Relaxed structures from a DFT study of an O vacancy holding one H in amorphous In-Ga-Zn oxide (In:Ga:Zn = 10:1:1)

They can include metastable forms and reference structures, such as a clean host or a free molecule. Learned potentials proposed many of the starting structures, and made any amorphous part.

A periodic cell (Ga6HIn60O104Zn6, charge +1), relaxed in r2SCAN:
177
Lattice="13.3139 0 0 0 13.3139 0 0 0 13.3139" pbc="T T T"
In 10.256 2.142 0.007
Zn 10.887 5.722 0.046
O 12.509 2.224 0.059
O 2.446 4.887 0.146
O 1.904 7.787 0.061
In 13.083 7.866 0.067
In 6.321 3.306 0.262
In 6.3 6.681 0.294
O 8.754 10.651 0.269
O 1.937 2.412 0.511
In 6.873 9.624 0.573
O 12.769 5.721 0.714
In 10.388 9.552 0.774
In 3.07 9.608 0.947
O 6.217 11.582 0.915
O 10.072 0.256 0.997
In 13.063 11.543 0.971
In 8.217 12.594 0.982
O 4.676 2.309 1.083
O 5.043 8.505 1.069
O 4.884 5.484 1.288
In 0.532 1.219 1.391
In 3.046 6.527 1.374
Ga 8.552 4.74 1.65
O 1.449 10.746 1.719
O 9.639 3.19 1.76
O 10.056 5.857 1.779
In 3.021 3.544 1.961
O 11.451 10.95 2.104
O 6.945 0.47 2.335
O 7.015 3.618 2.276
O 7.454 6.257 2.277
O 12.808 8.047 2.262
O 12.915 13.152 2.496
O 2.821 8.223 2.634
In 5.236 12.242 2.58
O 10.014 8.933 2.748
In 11.919 5.903 2.796
O 3.827 10.683 2.762
O 2.15 5.343 2.857
O 6.986 9.2 2.949
In 10.821 12.877 2.921
In 5.669 2.073 3.009
O 12.147 3.68 3.058
O 4.214 0.554 3.248
O 1.609 2.046 3.26
In 5.94 5.209 3.314
In 8.56 7.626 3.279
In 4.898 8.688 3.349
O 8.873 11.918 3.263
Ga 2.05 10.923 3.446
Ga 10.35 3.105 3.464
O 4.371 3.704 3.559
In 11.886 9.544 3.584
In 1.11 7.774 3.743
O 10.011 1.302 4.006
Ga 2.744 0.889 4.231
O 4.805 6.739 4.153
In 7.85 0.196 4.28
O 10.166 6.532 4.274
O 0.746 9.881 4.356
O 6.3 11.861 4.409
In 0.163 3.078 4.529
H 9.683 5.72 4.506
O 12.909 6.527 4.52
In 7.962 10.402 4.457
O 1.939 12.5 4.453
In 3.236 5.409 4.73
O 6.657 1.854 4.893
O 11.46 12.344 4.921
O 7.033 5.085 5.127
O 4.432 9.609 5.192
O 8.478 8.47 5.303
O 1.543 4.318 5.449
In 0.096 12.681 5.381
Zn 7.749 3.382 5.543
O 2.118 7.151 5.489
O 11.491 9.333 5.591
O 12.998 1.392 5.777
O 3.312 1.559 5.81
Ga 10.476 4.138 5.886
In 10.538 0.662 6.023
In 10.505 7.578 6.144
O 12.299 3.983 6.153
In 5.282 11.255 6.19
O 8.679 13.068 6.156
O 4.221 4.282 6.294
In 0.421 5.883 6.405
In 5.252 1.833 6.557
O 9.439 2.691 6.566
Zn 2.664 3.213 6.633
In 3.301 8.588 6.577
O 7.253 10.506 6.642
O 9.989 5.638 6.835
In 5.827 5.39 6.913
In 13 9.586 6.981
O 5.782 13.115 7.169
O 6.672 3.278 7.328
O 12.482 7.369 7.331
In 7.543 8.516 7.306
O 0.194 11.716 7.279
O 4.434 7.093 7.402
O 1.624 9.311 7.598
In 12.735 2.423 7.735
O 4.156 10.479 7.815
In 7.803 12.322 7.874
O 11.293 0.756 7.967
O 1.46 2.95 8.04
O 7.286 6.468 7.958
O 9.544 8.226 7.979
O 1.66 6.014 8.165
In 8.375 2.724 8.411
In 2.157 11.152 8.443
O 2.804 13.073 8.381
O 4.427 1.844 8.566
Zn 12.773 12.785 8.736
O 12.453 4.197 8.836
In 9.312 6.097 8.755
Ga 3.352 6.587 8.886
O 12.055 9.586 8.984
Zn 10.095 9.804 8.989
O 9.332 11.572 9.142
In 4.81 13.084 9.136
O 8.439 0.805 9.231
O 4.874 5.353 9.233
O 6.751 8.782 9.274
In 2.259 1.532 9.355
In 12.452 7.488 9.417
O 0.123 1.18 9.522
O 9.527 4.072 9.52
O 6.552 11.764 9.494
In 1.18 4.537 9.599
Zn 10.28 0.089 9.673
In 5.023 3.334 9.813
O 3.778 8.306 9.808
In 5.132 9.988 9.762
In 6.18 6.891 9.953
O 7.083 3.125 10.152
O 10.781 6.63 10.229
O 1.096 11.204 10.266
O 2.886 3.496 10.368
O 4.045 11.635 10.516
O 11.841 12.392 10.488
In 11.412 3.762 10.55
O 2.396 6.238 10.607
O 8.111 6.27 10.635
O 9.679 9.585 10.933
In 12.577 10.41 10.896
In 8.111 10.97 10.949
O 5.34 0.728 11.128
In 7.396 1.151 11.057
O 0.152 8.259 11.1
O 10.864 1.693 11.167
O 2.232 0.844 11.309
O 0.003 4.247 11.313
In 2.302 8.291 11.302
In 8.384 4.277 11.404
In 12.81 0.812 11.51
In 9.356 7.684 11.613
In 3.662 5.071 11.789
O 5.245 6.488 11.808
O 6.277 10.192 11.782
In 2.309 12.082 11.8
O 4.932 3.377 11.991
O 7.697 12.715 12.134
In 5.442 12.11 12.226
O 10.326 4.234 12.313
O 2.789 10.084 12.314
In 3.69 1.562 12.622
O 8.085 2.361 12.633
O 12.35 10.019 12.974
O 0.491 12.943 12.966
O 10.924 7.711 13.059
O 7.904 7.945 13.169
In 0.494 4.044 13.251
O 7.63 4.961 13.268
O 3.761 12.815 13.265

A periodic cell (Ga6HIn60O104Zn6, charge +1), relaxed in HSE06:
177
Lattice="13.3139 0 0 0 13.3139 0 0 0 13.3139" pbc="T T T"
In 10.25 2.152 0.029
O 12.508 2.253 0.056
O 2.459 4.877 0.134
Zn 10.901 5.725 0.052
O 1.889 7.771 0.059
In 13.075 7.87 0.076
In 6.321 3.315 0.254
In 6.294 6.684 0.281
O 8.751 10.642 0.334
O 1.936 2.414 0.512
In 6.868 9.634 0.566
O 12.782 5.726 0.715
In 10.396 9.561 0.788
In 3.059 9.607 0.945
O 6.22 11.59 0.924
O 10.045 0.269 1.021
In 13.063 11.555 0.96
In 8.213 12.592 0.981
O 4.687 2.312 1.074
O 5.041 8.546 1.064
O 4.889 5.525 1.284
In 0.518 1.243 1.373
In 3.032 6.51 1.37
Ga 8.554 4.744 1.652
O 1.459 10.783 1.695
O 9.637 3.194 1.774
O 10.077 5.838 1.787
In 3.021 3.523 1.965
O 11.467 10.949 2.113
O 7.003 3.618 2.26
O 7.476 6.249 2.297
O 12.815 8.049 2.256
O 6.949 0.451 2.354
O 12.884 13.172 2.431
O 2.814 8.211 2.609
In 5.236 12.23 2.592
O 10.029 8.916 2.741
O 2.171 5.31 2.842
In 11.933 5.896 2.797
O 3.815 10.684 2.77
In 10.818 12.878 2.932
In 5.677 2.066 3.003
O 6.981 9.184 2.967
O 12.148 3.687 3.083
O 4.216 0.549 3.235
O 1.609 2.049 3.259
In 5.941 5.209 3.306
In 8.568 7.629 3.288
In 4.891 8.683 3.338
O 8.885 11.909 3.317
Ga 2.035 10.95 3.426
Ga 10.349 3.113 3.481
O 4.388 3.697 3.534
In 11.893 9.528 3.574
In 1.117 7.797 3.742
O 10.015 1.306 4.021
O 4.791 6.735 4.115
Ga 2.751 0.897 4.222
In 7.84 0.179 4.289
O 10.186 6.553 4.28
O 0.75 9.881 4.31
O 6.29 11.847 4.418
O 1.913 12.52 4.44
In 0.17 3.094 4.537
H 9.738 5.723 4.5
O 12.946 6.521 4.499
In 7.942 10.389 4.457
In 3.233 5.412 4.713
O 6.647 1.833 4.893
O 11.485 12.401 4.93
O 6.995 5.068 5.134
O 4.45 9.584 5.196
O 8.482 8.475 5.305
O 1.541 4.329 5.449
In 0.106 12.713 5.423
Zn 7.731 3.371 5.549
O 2.126 7.156 5.474
O 11.526 9.314 5.582
O 13.075 1.417 5.793
O 3.342 1.569 5.794
Ga 10.482 4.145 5.914
In 10.511 0.668 6.03
In 10.497 7.594 6.15
O 12.303 3.985 6.167
In 5.287 11.226 6.197
O 8.659 13.091 6.173
O 4.196 4.33 6.285
In 0.438 5.903 6.397
In 5.263 1.787 6.571
O 9.431 2.708 6.592
Zn 2.671 3.217 6.625
In 3.306 8.576 6.569
O 7.251 10.491 6.641
O 10.007 5.659 6.848
In 5.815 5.384 6.915
In 12.994 9.588 6.999
O 5.77 13.085 7.178
O 6.656 3.254 7.333
O 12.496 7.378 7.35
In 7.543 8.507 7.31
O 0.198 11.713 7.28
O 4.422 7.097 7.42
O 1.63 9.338 7.548
In 12.758 2.411 7.729
O 4.154 10.474 7.813
O 11.321 0.749 7.944
O 7.287 6.46 7.946
In 7.786 12.313 7.865
O 1.476 2.928 8.047
O 9.534 8.236 7.971
O 1.653 5.995 8.17
In 8.362 2.734 8.425
In 2.169 11.151 8.425
O 2.815 13.066 8.396
O 4.447 1.828 8.584
In 9.311 6.099 8.757
Zn 12.806 12.781 8.758
O 12.452 4.13 8.862
Ga 3.342 6.584 8.895
O 12.052 9.601 8.998
Zn 10.089 9.803 9.006
O 9.313 11.573 9.12
O 8.437 0.817 9.237
O 4.878 5.344 9.227
In 4.811 13.072 9.156
O 6.701 8.752 9.254
In 2.267 1.525 9.363
In 12.428 7.512 9.425
O 9.523 4.079 9.528
O 6.546 11.743 9.476
Zn 10.272 0.055 9.62
O 0.135 1.171 9.559
In 1.174 4.522 9.595
In 5.026 3.33 9.813
O 3.733 8.32 9.814
In 5.111 9.968 9.759
In 6.186 6.864 9.944
O 7.083 3.128 10.164
O 10.757 6.677 10.216
O 1.097 11.243 10.237
O 2.888 3.507 10.355
O 4.059 11.616 10.525
O 11.824 12.375 10.481
In 11.41 3.737 10.568
O 2.403 6.233 10.608
O 8.112 6.272 10.634
O 9.598 9.584 10.922
In 12.619 10.42 10.9
In 8.076 10.985 10.916
O 5.379 0.701 11.132
In 7.415 1.153 11.068
O 0.148 8.27 11.092
O 10.857 1.699 11.199
O 2.317 0.832 11.295
O 13.303 4.305 11.313
In 2.289 8.275 11.314
In 8.386 4.284 11.406
In 12.756 0.785 11.511
In 9.334 7.695 11.62
In 3.663 5.061 11.778
O 5.25 6.466 11.793
O 6.275 10.205 11.784
In 2.324 12.086 11.786
O 4.93 3.365 11.986
O 7.718 12.707 12.13
In 5.45 12.109 12.23
O 10.319 4.243 12.308
O 2.718 10.081 12.324
In 3.712 1.547 12.636
O 8.082 2.369 12.634
O 0.476 12.947 12.931
O 12.347 10.033 12.966
O 10.912 7.728 13.054
In 0.508 4.058 13.229
O 7.873 7.948 13.16
O 7.627 4.964 13.269
O 3.773 12.804 13.253

A periodic cell (Ga6HIn60O104Zn6, charge +1), relaxed in r2SCAN:
177
Lattice="13.3139 0 0 0 13.3139 0 0 0 13.3139" pbc="T T T"
O 2.455 4.906 0.046
O 12.528 2.174 0.074
Zn 10.847 5.698 0.086
In 13.043 7.841 0.053
O 1.864 7.888 0.083
O 8.704 10.71 0.078
In 6.366 3.235 0.245
In 6.31 6.659 0.252
O 1.937 2.411 0.508
In 6.862 9.568 0.578
In 10.373 9.67 0.591
O 12.746 5.696 0.696
O 6.17 11.52 0.922
O 10.067 0.201 0.994
In 8.186 12.592 0.976
O 4.695 2.278 1.064
O 5.014 8.401 1.058
In 3.085 9.57 1.113
In 13.108 11.475 1.075
O 4.893 5.441 1.242
In 3.036 6.504 1.298
In 0.539 1.194 1.423
Ga 8.539 4.67 1.623
O 9.685 3.177 1.688
O 10.011 5.837 1.847
In 3.084 3.511 1.925
O 1.444 10.658 1.918
O 11.453 10.871 2.138
O 6.945 0.401 2.348
O 7.042 3.56 2.273
O 7.445 6.194 2.278
O 12.827 8.047 2.256
O 9.625 9.152 2.502
O 12.916 13.127 2.537
In 5.26 12.153 2.635
O 2.872 8.101 2.689
O 2.243 5.241 2.796
In 11.959 5.874 2.804
O 6.915 9.16 2.832
O 3.856 10.606 2.944
In 10.83 12.829 2.941
In 5.671 1.994 2.976
O 12.19 3.619 2.988
In 8.79 7.426 3.146
O 1.636 2.044 3.248
In 5.896 5.151 3.222
O 4.22 0.479 3.254
O 8.886 11.893 3.252
Ga 10.386 3.087 3.397
In 4.958 8.566 3.382
In 11.508 9.209 3.477
O 4.425 3.631 3.558
Ga 2.089 10.895 3.622
In 1.127 7.827 3.79
O 9.973 1.314 3.964
O 10.681 7.144 4.066
Ga 2.75 0.879 4.218
O 4.867 6.632 4.213
In 7.859 0.118 4.306
In 7.99 10.251 4.275
O 13.234 6.248 4.357
O 6.356 11.778 4.421
In 0.209 3.159 4.5
O 1.919 12.527 4.494
In 3.223 5.378 4.71
O 1.054 9.777 4.687
O 6.652 1.801 4.86
O 11.446 12.491 4.98
O 7.088 4.987 5.144
O 8.405 8.326 5.187
O 4.744 9.368 5.331
H 7.744 5.667 5.363
In 0.086 12.771 5.412
O 1.586 4.298 5.533
O 2.165 7.098 5.537
O 11.445 9.533 5.509
Zn 7.776 3.221 5.573
Ga 10.456 4.263 5.695
O 3.322 1.514 5.808
O 13.093 1.498 5.798
In 10.506 0.773 6.017
O 12.269 4.079 6.107
In 10.474 7.7 6.082
O 4.268 4.223 6.225
In 5.397 11.164 6.225
O 8.638 13.222 6.234
In 0.376 5.885 6.387
In 5.271 1.744 6.529
O 9.493 2.783 6.516
Zn 2.718 3.153 6.648
O 9.832 5.724 6.621
In 3.306 8.575 6.561
O 7.392 10.494 6.634
In 13.072 9.624 6.795
O 12.401 7.447 7.095
In 5.664 5.244 7.23
In 7.498 8.485 7.236
O 5.797 13.059 7.172
O 6.705 3.174 7.311
O 0.239 11.73 7.275
O 1.62 9.238 7.645
In 12.75 2.526 7.699
O 4.174 7.007 7.656
O 7.263 6.425 7.833
O 4.168 10.487 7.82
O 9.485 8.254 7.938
In 7.875 12.283 7.913
O 11.285 0.838 7.952
O 1.5 3.076 8.075
In 8.447 2.682 8.389
O 1.172 6.333 8.402
O 4.351 1.819 8.481
In 2.156 11.049 8.536
O 2.73 13.001 8.492
Zn 12.763 12.868 8.626
In 9.382 6.096 8.652
O 12.464 4.265 8.838
O 12.116 9.552 8.899
Ga 2.952 6.965 9.014
Zn 10.153 9.775 8.97
In 4.792 13.04 9.095
O 8.508 0.778 9.236
In 12.634 7.434 9.239
O 6.617 8.686 9.185
O 9.395 11.561 9.223
In 2.239 1.537 9.329
O 5.098 5.121 9.311
O 0.117 1.24 9.434
O 9.575 4.076 9.459
O 6.584 11.74 9.504
Zn 10.366 0.1 9.709
In 1.203 4.54 9.665
In 5.147 9.987 9.807
In 5.074 3.118 9.887
In 6.223 6.789 9.917
O 3.479 8.581 9.868
O 7.168 3.073 10.135
O 10.865 6.692 10.073
O 2.914 3.411 10.437
O 12.018 12.394 10.435
In 11.431 3.715 10.524
O 1.265 10.793 10.482
O 2.38 6.224 10.615
O 8.186 6.249 10.554
O 4.062 11.657 10.554
In 12.519 10.354 10.846
O 5.304 0.851 10.966
In 7.411 1.125 11.021
O 9.785 9.585 10.958
In 8.162 10.959 11.037
O 0.068 8.215 11.131
O 10.931 1.64 11.159
O 2.05 0.842 11.314
O 0.046 3.987 11.311
In 8.419 4.263 11.367
In 2.128 8.708 11.4
In 12.972 0.85 11.503
In 9.437 7.645 11.534
In 3.728 5.095 11.705
O 5.258 6.541 11.761
O 6.289 10.171 11.765
In 2.312 12.107 11.879
O 4.964 3.391 12.021
In 5.419 12.097 12.236
O 7.572 12.738 12.156
O 10.351 4.238 12.278
In 3.623 1.652 12.548
O 3.011 10.239 12.545
O 8.126 2.32 12.617
O 12.348 10.039 12.967
O 0.519 12.884 13.05
O 10.89 7.689 13.09
O 7.91 7.924 13.087
O 7.639 4.927 13.238
O 3.797 12.966 13.207
In 10.297 2.071 13.291
In 0.507 4.027 13.267

A periodic cell (Ga6HIn60O104Zn6, charge +1), relaxed in HSE06:
177
Lattice="13.3139 0 0 0 13.3139 0 0 0 13.3139" pbc="T T T"
In 10.281 2.109 0.005
O 12.536 2.251 0.059
O 2.467 4.892 0.071
Zn 10.868 5.717 0.115
O 1.83 7.787 0.146
In 13.022 7.87 0.098
O 8.705 10.689 0.12
In 6.355 3.248 0.235
In 6.285 6.676 0.226
O 1.946 2.41 0.523
In 6.846 9.587 0.565
In 10.373 9.686 0.627
O 12.75 5.715 0.749
O 6.206 11.559 0.901
O 10.06 0.23 1.003
O 4.967 8.466 0.994
In 13.11 11.493 1.041
In 8.207 12.59 0.962
O 4.711 2.276 1.079
In 3.036 9.586 1.071
O 4.907 5.492 1.244
In 0.518 1.226 1.378
In 3.03 6.468 1.353
Ga 8.53 4.68 1.624
O 9.687 3.196 1.716
O 10.018 5.836 1.872
O 1.416 10.67 1.913
In 3.06 3.45 1.988
O 11.466 10.874 2.136
O 7.03 3.567 2.252
O 7.466 6.192 2.306
O 12.82 8.085 2.276
O 6.965 0.398 2.353
O 12.893 13.151 2.44
O 9.623 9.146 2.537
In 5.265 12.16 2.605
O 2.854 8.116 2.67
O 2.268 5.201 2.827
In 11.97 5.863 2.832
O 6.864 9.182 2.789
O 3.838 10.636 2.87
In 10.84 12.839 2.936
In 5.704 1.993 2.989
O 12.19 3.627 3.043
In 5.892 5.161 3.208
In 8.835 7.392 3.16
O 4.242 0.483 3.252
O 1.654 2.048 3.262
In 4.923 8.591 3.339
O 8.907 11.887 3.261
Ga 10.383 3.086 3.428
In 11.509 9.228 3.49
O 4.46 3.623 3.55
Ga 2.092 10.916 3.6
In 1.128 7.865 3.8
O 9.987 1.305 3.981
O 10.705 7.142 4.086
Ga 2.775 0.881 4.225
O 4.85 6.651 4.16
In 7.988 10.224 4.203
In 7.855 0.085 4.3
O 13.255 6.278 4.354
O 6.357 11.754 4.394
In 0.225 3.158 4.528
O 1.91 12.546 4.478
In 3.226 5.405 4.73
O 1.088 9.794 4.681
O 6.669 1.77 4.873
O 11.499 12.522 4.955
O 7.078 4.966 5.144
O 8.411 8.338 5.16
O 4.649 9.415 5.263
H 7.73 5.646 5.351
O 2.159 7.107 5.539
O 11.486 9.512 5.517
In 0.115 12.781 5.467
Zn 7.793 3.199 5.574
O 1.589 4.314 5.551
Ga 10.478 4.241 5.743
O 3.378 1.534 5.801
O 13.185 1.5 5.816
In 10.492 0.73 6.021
O 12.29 4.07 6.132
In 10.497 7.692 6.09
O 4.247 4.285 6.239
In 5.386 11.144 6.191
O 8.641 13.174 6.218
In 0.375 5.893 6.378
In 3.303 8.581 6.544
In 5.302 1.699 6.559
O 9.505 2.757 6.554
Zn 2.728 3.156 6.649
O 9.871 5.721 6.648
O 7.347 10.459 6.627
In 13.086 9.624 6.816
O 12.419 7.445 7.122
In 5.698 5.228 7.215
In 7.514 8.477 7.23
O 5.796 13.024 7.17
O 6.715 3.155 7.308
O 0.262 11.715 7.275
O 1.631 9.244 7.633
In 12.774 2.439 7.714
O 4.156 7.028 7.659
O 7.279 6.432 7.802
O 4.179 10.468 7.791
O 11.354 0.757 7.918
O 9.491 8.245 7.913
In 7.831 12.241 7.871
O 1.509 2.992 8.084
In 8.448 2.695 8.411
O 1.158 6.308 8.438
O 2.8 13.01 8.45
O 4.42 1.8 8.54
In 2.199 11.06 8.502
In 9.384 6.104 8.658
Zn 12.854 12.775 8.738
O 12.464 4.119 8.865
O 12.121 9.56 8.924
Ga 2.925 7.011 8.992
Zn 10.159 9.75 8.978
O 9.341 11.516 9.148
In 4.816 13.027 9.128
O 8.509 0.779 9.219
O 6.582 8.66 9.169
In 2.27 1.507 9.349
O 5.171 5.114 9.272
In 12.627 7.461 9.265
O 0.148 1.175 9.538
O 9.566 4.094 9.478
O 6.57 11.713 9.485
In 1.17 4.518 9.639
Zn 10.317 13.299 9.566
O 3.408 8.652 9.844
In 5.129 9.971 9.784
In 5.083 3.153 9.896
In 6.228 6.779 9.912
O 10.859 6.718 10.065
O 7.172 3.06 10.156
O 1.111 11.205 10.293
O 2.906 3.535 10.366
O 11.86 12.37 10.459
In 11.426 3.749 10.575
O 2.426 6.322 10.649
O 8.183 6.257 10.554
O 4.064 11.617 10.561
O 9.68 9.557 10.919
In 12.597 10.371 10.854
O 5.388 0.754 11.037
In 7.464 1.121 11.033
In 8.129 10.948 10.994
O 0.1 8.272 11.128
O 10.905 1.716 11.22
O 2.255 0.867 11.311
O 13.302 4.329 11.339
In 8.409 4.276 11.372
In 12.803 0.766 11.51
In 2.19 8.413 11.47
In 9.412 7.648 11.553
In 3.695 5.066 11.72
O 5.238 6.499 11.739
O 6.274 10.185 11.759
In 2.315 12.116 11.812
O 4.934 3.345 12.015
O 7.662 12.716 12.127
In 5.459 12.12 12.212
O 10.316 4.288 12.295
O 2.642 10.172 12.502
In 3.682 1.571 12.639
O 8.112 2.334 12.631
O 12.328 10.057 12.96
O 0.482 12.92 12.987
O 10.877 7.717 13.095
O 7.865 7.926 13.076
O 7.615 4.936 13.238
O 3.8 12.855 13.23
In 0.52 4.064 13.253

A periodic cell (Ga6HIn60O104Zn6, charge +1), relaxed in r2SCAN:
177
Lattice="13.3139 0 0 0 13.3139 0 0 0 13.3139" pbc="T T T"
O 2.429 4.828 0.038
O 1.856 7.744 0.068
In 13.03 7.799 0.051
O 8.693 10.738 0.134
In 6.274 3.346 0.242
Zn 10.828 5.656 0.153
In 6.316 6.726 0.297
O 1.874 2.366 0.5
In 6.828 9.638 0.593
O 12.739 5.636 0.662
In 10.278 9.582 0.675
O 10.026 0.224 0.938
O 6.151 11.595 0.885
In 8.132 12.647 0.944
O 4.635 2.306 1.048
O 4.998 8.484 0.997
In 3.071 9.546 0.991
In 13.137 11.322 1.014
O 4.904 5.451 1.231
In 3.016 6.433 1.31
In 0.501 1.094 1.352
O 9.684 3.174 1.545
Ga 8.531 4.682 1.627
O 9.996 5.819 1.924
O 1.404 10.464 1.916
In 2.967 3.454 1.968
O 11.442 10.766 2.119
O 7.047 3.557 2.22
O 7.431 6.249 2.239
O 12.765 8.01 2.239
O 6.902 0.449 2.317
O 13.028 12.917 2.461
O 2.911 8.09 2.633
O 9.536 9.123 2.639
In 5.212 12.21 2.593
H 11.524 1.37 2.805
O 2.195 5.238 2.809
O 6.845 9.221 2.832
O 3.813 10.66 2.822
In 10.873 12.729 2.774
In 11.919 5.926 2.899
In 5.625 2.026 2.961
Ga 10.574 2.618 3.027
O 4.134 0.525 3.204
O 1.535 2.044 3.243
O 8.895 12.014 3.229
O 11.978 3.827 3.259
In 5.966 5.142 3.257
In 8.695 7.362 3.358
In 4.912 8.613 3.375
O 4.39 3.675 3.528
In 11.469 9.136 3.518
Ga 2.083 10.925 3.576
In 1.175 7.897 3.743
Ga 2.702 0.91 4.239
O 4.939 6.661 4.249
O 10.624 7.131 4.185
In 8.001 10.304 4.203
In 7.798 0.197 4.307
O 9.39 1.999 4.331
O 13.221 6.446 4.412
O 6.354 11.824 4.362
In 0.186 3.217 4.532
O 1.862 12.549 4.469
In 3.297 5.387 4.687
O 1.035 9.821 4.666
O 6.568 1.839 4.827
O 11.317 12.751 4.836
O 7.246 4.99 4.96
O 8.387 8.426 5.244
O 4.586 9.538 5.239
Zn 8.015 3.248 5.295
In 13.296 12.78 5.327
O 1.69 4.294 5.447
O 2.258 7.159 5.479
O 11.501 9.518 5.546
O 13.033 1.517 5.763
O 3.302 1.579 5.801
In 10.428 0.94 6.041
O 12.502 4.267 6.106
O 8.602 0.007 6.234
In 10.553 7.703 6.193
In 5.372 11.25 6.169
O 4.331 4.248 6.302
In 0.575 5.953 6.343
In 5.28 1.9 6.495
In 3.372 8.594 6.608
O 7.348 10.583 6.627
Zn 2.716 3.217 6.685
In 6.004 5.364 6.684
In 13.187 9.63 6.744
O 9.794 2.901 6.814
O 10.039 5.816 6.975
O 6.828 3.289 7.143
Ga 10.989 4.301 7.067
O 5.779 13.139 7.124
O 12.561 7.461 7.239
In 7.506 8.589 7.247
O 0.238 11.739 7.168
O 4.484 7.074 7.458
O 1.683 9.278 7.676
In 12.865 2.151 7.776
O 4.199 10.516 7.804
O 11.332 0.59 7.924
O 7.24 6.508 7.906
In 7.812 12.363 7.884
O 9.503 8.361 7.96
O 1.46 2.998 8.106
O 1.66 6.011 8.178
In 8.366 2.78 8.387
In 2.192 11.154 8.439
O 2.803 13.091 8.371
O 4.416 1.887 8.488
O 12.05 3.904 8.607
Zn 12.759 12.592 8.741
In 9.211 6.28 8.807
Ga 3.352 6.618 8.896
O 12.073 9.702 8.919
Zn 10.117 9.899 8.99
In 4.807 13.086 9.064
O 8.448 0.87 9.22
O 6.738 8.807 9.23
O 9.299 11.627 9.217
In 12.445 7.639 9.32
In 2.281 1.513 9.385
O 4.76 5.365 9.426
O 0.173 1.031 9.473
O 9.444 4.198 9.514
O 6.536 11.827 9.502
Zn 10.291 0.104 9.643
In 1.281 4.557 9.618
In 4.986 3.321 9.799
O 3.772 8.325 9.844
In 5.149 10.02 9.764
In 6.11 6.94 9.906
O 7.04 3.172 10.088
O 10.801 6.729 10.172
O 1.058 11.248 10.221
O 2.873 3.42 10.43
In 11.302 3.731 10.512
O 3.999 11.637 10.497
O 11.827 12.375 10.517
O 2.358 6.244 10.626
O 8.055 6.352 10.644
In 12.563 10.401 10.901
O 5.245 0.783 11.042
In 7.316 1.187 10.985
O 9.726 9.612 10.956
In 8.133 11.001 11.031
O 10.883 1.663 11.097
O 13.257 4.149 11.132
O 0.132 8.272 11.069
In 2.273 8.304 11.32
O 2.075 0.856 11.351
In 8.317 4.327 11.376
In 12.873 0.745 11.49
In 9.366 7.705 11.617
In 3.739 5.136 11.755
O 5.263 6.582 11.822
O 6.258 10.222 11.758
In 2.275 12.075 11.79
O 4.933 3.395 11.97
O 7.594 12.791 12.12
In 5.404 12.143 12.188
O 10.289 4.26 12.271
O 2.651 10.094 12.386
O 8.046 2.384 12.55
In 3.626 1.599 12.581
O 12.304 9.947 12.958
O 0.458 12.806 12.996
In 0.484 3.994 13.121
O 10.859 7.659 13.134
In 10.211 2.067 13.155
O 7.919 8.005 13.163
O 3.724 12.856 13.211
O 12.51 2.153 13.305
O 7.623 4.982 13.251
